Relaxed structures: P4/nmm CaHBr(001) on Pnma GdGaO3(001)

6 cells of CaHBr(001) on 2 of GdGaO3(001), with [100] along [010]; the film is strained by −1.3% and −4.0% in the plane and +3.8% along its normal. The learned potential PET-MAD placed the film on the substrate, for up to three pairs of terminations. DFT then relaxed up to 6 Å on each side of the interface, with the rest of the substrate held and the rest of the film rigid, and the same atoms of each slab alone.

The strained slab of P4/nmm CaHBr(001) alone (36 Br, 36 Ca and 36 H atoms), relaxed in r2SCAN+rVV10:
108
Lattice="0 7.5784 0 -11.0569 0 0 0 0 35.84" pbc="T T F"
Br -8.047 1.89 7.042
Br -4.361 1.89 7.042
Br -0.676 1.89 7.042
Br -8.047 5.679 7.042
Br -4.361 5.679 7.042
Br -0.676 5.679 7.042
Ca -9.89 3.784 8.442
Ca -6.204 3.784 8.442
Ca -2.518 3.784 8.442
Ca -9.89 7.573 8.442
Ca -6.204 7.573 8.442
Ca -2.518 7.573 8.442
H -9.89 1.888 9.754
H -6.204 1.888 9.754
H -2.519 1.888 9.754
H -8.047 3.782 9.766
H -4.361 3.782 9.766
H -0.675 3.782 9.766
H -9.89 5.677 9.754
H -6.204 5.677 9.754
H -2.519 5.677 9.754
H -8.047 7.572 9.766
H -4.361 7.572 9.766
H -0.675 7.572 9.766
Ca -8.047 1.888 11.082
Ca -4.361 1.888 11.082
Ca -0.676 1.888 11.082
Ca -8.047 5.677 11.082
Ca -4.361 5.677 11.082
Ca -0.676 5.677 11.082
Br -9.889 3.781 12.445
Br -6.203 3.781 12.445
Br -2.517 3.781 12.445
Br -9.889 7.57 12.445
Br -6.203 7.57 12.445
Br -2.517 7.57 12.445
Br -8.043 1.888 15.218
Br -4.358 1.888 15.218
Br -0.672 1.888 15.218
Br -8.043 5.677 15.218
Br -4.358 5.677 15.218
Br -0.672 5.677 15.218
Ca -9.886 3.782 16.594
Ca -6.201 3.782 16.594
Ca -2.515 3.782 16.594
Ca -9.886 7.572 16.594
Ca -6.201 7.572 16.594
Ca -2.515 7.572 16.594
H -9.89 1.889 17.915
H -6.204 1.889 17.915
H -2.519 1.889 17.915
H -8.042 3.778 17.929
H -4.356 3.778 17.929
H -0.671 3.778 17.929
H -9.89 5.678 17.915
H -6.204 5.678 17.915
H -2.519 5.678 17.915
H -8.042 7.567 17.929
H -4.356 7.567 17.929
H -0.671 7.567 17.929
Ca -8.046 1.886 19.249
Ca -4.36 1.886 19.249
Ca -0.675 1.886 19.249
Ca -8.046 5.675 19.249
Ca -4.36 5.675 19.249
Ca -0.675 5.675 19.249
Br -9.889 3.781 20.624
Br -6.203 3.781 20.624
Br -2.517 3.781 20.624
Br -9.889 7.57 20.624
Br -6.203 7.57 20.624
Br -2.517 7.57 20.624
Br -8.043 1.888 23.398
Br -4.358 1.888 23.398
Br -0.672 1.888 23.398
Br -8.043 5.677 23.398
Br -4.358 5.677 23.398
Br -0.672 5.677 23.398
Ca -9.891 3.784 24.758
Ca -6.205 3.784 24.758
Ca -2.519 3.784 24.758
Ca -9.891 7.573 24.758
Ca -6.205 7.573 24.758
Ca -2.519 7.573 24.758
H -9.889 1.891 26.074
H -6.203 1.891 26.074
H -2.518 1.891 26.074
H -8.047 3.782 26.086
H -4.362 3.782 26.086
H -0.676 3.782 26.086
H -9.889 5.68 26.074
H -6.203 5.68 26.074
H -2.518 5.68 26.074
H -8.047 7.571 26.086
H -4.362 7.571 26.086
H -0.676 7.571 26.086
Ca -8.046 1.891 27.397
Ca -4.36 1.891 27.397
Ca -0.674 1.891 27.397
Ca -8.046 5.68 27.397
Ca -4.36 5.68 27.397
Ca -0.674 5.68 27.397
Br -9.888 3.786 28.799
Br -6.203 3.786 28.799
Br -2.517 3.786 28.799
Br -9.888 7.576 28.799
Br -6.203 7.576 28.799
Br -2.517 7.576 28.799
